Relaxed crystal structures

Hf6PtSb2 (P-62m), relaxed in r2SCAN:
{"group": "P-62m", "cell": {"a": 7.765, "c": 3.648}, "sites": [["Hf", "3f", 0.4027, 0, 0], ["Hf", "3g", 0.7485, 0, 0.5], ["Pt", "1a", 0, 0, 0], ["Sb", "2d", "1/3", "2/3", 0.5]]}

Hf2CoIn (P4/mmm), relaxed in r2SCAN:
{"group": "P4/mmm", "cell": {"a": 3.106, "c": 7.755}, "sites": [["Hf", "2h", 0.5, 0.5, 0.2096], ["Co", "1a", 0, 0, 0], ["In", "1b", 0, 0, 0.5]]}

Hf2CoIn (P4/mmm), relaxed in PBEsol:
{"group": "P4/mmm", "cell": {"a": 3.011, "c": 7.965}, "sites": [["Hf", "2h", 0.5, 0.5, 0.206], ["Co", "1a", 0, 0, 0], ["In", "1b", 0, 0, 0.5]]}

MgHf3Co8 (P3m1), relaxed in r2SCAN:
{"group": "P3m1", "cell": {"a": 4.831, "c": 8.012}, "sites": [["Mg", "1a", 0, 0, 0], ["Hf", "1a", 0, 0, 0.3673], ["Hf", "1b", "1/3", "2/3", 0.508], ["Hf", "1b", "1/3", "2/3", 0.8858], ["Co", "1c", "2/3", "1/3", 0.4458], ["Co", "1c", "2/3", "1/3", 0.941], ["Co", "3d", 0.4987, 0.5013, 0.1928], ["Co", "3d", 0.8355, 0.1645, 0.6911]]}
